Relaxed point defects in CdZnS2 (P-4m2)

Each is one defect in a periodic cell, named by the atoms that it adds and removes. Nearby atoms may have rearranged, and its site needn't be the most stable one. Unless it was free, the lattice is the bulk crystal's, which may come from another functional.

Pb in place of one Cd atom (Cd11PbS24Zn12, charge +2), relaxed in r2SCAN:
48
Lattice="-3.9553 -7.9106 -5.7039 3.9553 -7.9106 5.7039 -7.9106 3.9553 5.7039" pbc="T T T"
Zn -6.019 -5.963 -2.812
S -2.008 -11.84 -1.581
S -5.918 -7.925 -1.585
S -1.986 -7.922 -1.572
S -5.923 -3.969 -1.611
S -2.003 -3.994 -1.597
Cd -3.957 -7.916 0.018
Cd -3.971 -3.984 0
Cd -7.804 -3.962 0.05
S 0 -2.004 1.545
S -0.01 -13.825 1.553
S -3.961 -9.893 1.6
S 0.001 -9.873 1.601
S -7.89 -5.954 1.566
S -3.952 -5.94 1.574
S 0.011 -5.943 1.598
S -7.897 -1.962 1.558
S -3.971 -1.992 1.552
Zn -5.933 -9.789 2.815
Zn -1.991 -5.925 2.842
Zn -5.933 -1.996 2.849
Zn -1.987 -9.873 2.863
Zn -9.805 -5.917 2.873
Zn -5.913 -5.922 2.85
Zn -9.806 -2.019 2.875
Zn -2.068 -1.975 2.876
S -5.899 -11.86 4.146
S -5.924 -7.888 4.143
S -1.969 -7.898 4.115
S 1.949 -7.912 4.14
S -5.936 -3.956 4.121
S -1.969 -3.943 4.098
S -5.916 -0.019 4.13
Cd -7.914 -0.106 5.641
Cd -3.938 -7.889 5.696
Cd -7.917 -7.808 5.653
Cd -7.897 -3.953 5.698
Cd -3.953 -3.948 5.671
Cd -0.032 -3.924 5.702
Cd -3.939 -0.018 5.7
Cd -0.095 -7.899 5.76
S -3.949 -5.91 7.277
S -0.03 -5.898 7.286
S -3.942 -1.992 7.284
Zn -5.916 -6.019 8.501
Zn -1.999 -6.009 8.535
Zn -5.908 -1.895 8.507
Pb -3.951 -3.957 11.395

Pb in place of one Cd atom (Cd11PbS24Zn12, charge +1, atomic moments summing to 0.7 μB), loosely relaxed in r2SCAN:
48
Lattice="-3.9553 -7.9106 -5.7039 3.9553 -7.9106 5.7039 -7.9106 3.9553 5.7039" pbc="T T T"
Zn -5.981 -5.926 -2.809
S -1.983 -11.877 -1.577
S -5.93 -7.916 -1.586
S -1.975 -7.906 -1.581
S -5.925 -3.941 -1.575
S -1.976 -3.948 -1.571
Cd -7.9 -7.916 -0.003
Cd -3.951 -7.899 -0.007
Cd -7.853 -3.951 0.035
Cd -3.954 -3.966 0.005
S 0.002 -13.754 1.647
S -3.949 -9.882 1.557
S -0.014 -9.883 1.572
S -7.905 -5.941 1.571
S -3.958 -5.935 1.576
S -0.018 -5.938 1.574
S 0.007 -2.07 1.647
S -7.904 -1.964 1.574
S -3.962 -1.984 1.572
Zn -1.99 -9.88 2.848
Zn -5.919 -9.835 2.805
Zn -5.928 -5.925 2.85
Zn -9.828 -5.935 2.887
Zn -1.993 -5.931 2.851
Zn -9.831 -1.971 2.886
Zn -5.932 -1.987 2.852
Zn -2.031 -1.993 2.885
S -5.826 -11.87 4.049
S -5.934 -7.905 4.124
S -1.996 -7.911 4.114
S 1.88 -7.911 4.052
S -5.936 -3.957 4.122
S -1.989 -3.963 4.135
S -5.919 -0.003 4.125
Cd -7.909 -7.865 5.674
Cd -3.96 -7.904 5.695
Cd -0.064 -7.925 5.714
Cd -7.904 -3.954 5.697
Cd -3.967 -3.96 5.702
Cd -0.014 -3.947 5.697
Cd -7.898 -0.049 5.675
S -3.953 -5.934 7.283
S 0.017 -5.937 7.259
S -3.95 -1.982 7.278
Zn -5.942 -5.981 8.505
Zn -1.96 -5.988 8.509
Zn -5.939 -1.932 8.502
Pb -3.951 -3.958 11.4

Pb in place of one Cd atom (Cd23PbS48Zn24), relaxed in r2SCAN:
96
Lattice="0 7.9106 11.4078 7.9106 -11.8659 0 7.9106 11.8659 0" pbc="T T T"
Cd 3.96 -3.955 0.005
Cd 11.88 -3.959 0.004
Cd 7.92 -3.941 0.004
Pb 0.003 -0.002 0.004
Cd 4.001 -0.003 0.002
Cd 7.916 -0.012 0.001
Cd 11.832 -0.007 0.001
Cd 7.919 7.861 0.004
S 7.918 -5.904 1.586
S 3.956 -1.979 1.586
S 7.914 -1.973 1.588
S 11.872 -1.979 1.584
S 3.96 1.972 1.58
S 7.922 1.958 1.567
S 11.876 1.972 1.576
S 3.96 5.924 1.571
S 7.916 5.887 1.575
S 11.871 5.924 1.566
S 7.921 -9.692 1.729
S 7.918 9.692 1.738
Zn 5.934 -5.93 2.845
Zn 5.952 1.966 2.841
Zn 9.895 1.963 2.842
Zn 5.938 5.92 2.842
Zn 9.895 5.919 2.84
Zn 9.897 -5.923 2.852
Zn 5.937 -1.979 2.861
Zn 9.891 -1.979 2.86
Zn 2.017 2.028 2.91
Zn 13.818 2.017 2.895
Zn 5.903 9.848 2.912
Zn 9.927 9.852 2.919
S 5.938 -3.957 4.127
S 9.893 -3.952 4.132
S 1.977 0.01 4.123
S 5.939 0.001 4.125
S 9.895 0 4.127
S 13.86 0.007 4.115
S 5.96 3.937 4.109
S 9.881 3.936 4.108
S 2.016 3.995 4.174
S 13.822 3.986 4.164
S 5.912 7.866 4.164
S 9.919 7.864 4.164
Cd 7.914 -3.963 5.7
Cd 3.956 0.025 5.686
Cd 7.917 0.007 5.698
Cd 11.884 0.03 5.681
Cd 4.015 3.934 5.703
Cd 7.922 3.947 5.701
Cd 11.83 3.936 5.7
Cd 0.004 3.952 5.702
Cd 3.938 7.886 5.73
Cd 7.916 7.891 5.705
Cd 11.895 7.887 5.725
Cd 7.916 11.867 5.706
S 3.991 9.915 7.232
S 11.843 9.91 7.231
S 7.913 -5.937 7.283
S 7.916 -1.976 7.265
S 3.964 1.972 7.293
S 7.913 1.974 7.286
S 11.863 1.974 7.291
S 3.993 5.895 7.271
S 7.916 5.914 7.284
S 11.835 5.897 7.266
S 7.916 9.882 7.265
S 7.912 13.843 7.285
Zn 5.904 -1.944 8.49
Zn 9.929 -1.948 8.486
Zn 2.013 5.899 8.51
Zn 13.811 5.896 8.508
Zn 5.944 9.885 8.539
Zn 9.889 9.883 8.536
Zn 5.937 1.979 8.566
Zn 9.888 1.977 8.566
Zn 5.948 5.923 8.565
Zn 9.882 5.918 8.564
Zn 5.933 13.84 8.562
Zn 9.89 13.84 8.561
S 2.169 7.915 9.673
S 13.664 7.912 9.671
S 5.943 -0.009 9.827
S 9.894 -0.011 9.827
S 9.898 3.949 9.845
S 1.98 3.955 9.836
S 5.939 3.952 9.845
S 13.854 3.954 9.835
S 5.962 7.911 9.818
S 9.872 7.907 9.819
S 5.938 11.856 9.826
S 9.899 11.854 9.823
Cd 7.919 0.046 11.4
Cd 7.921 11.838 11.394
Cd 3.964 11.859 11.403
Cd 11.875 11.855 11.402
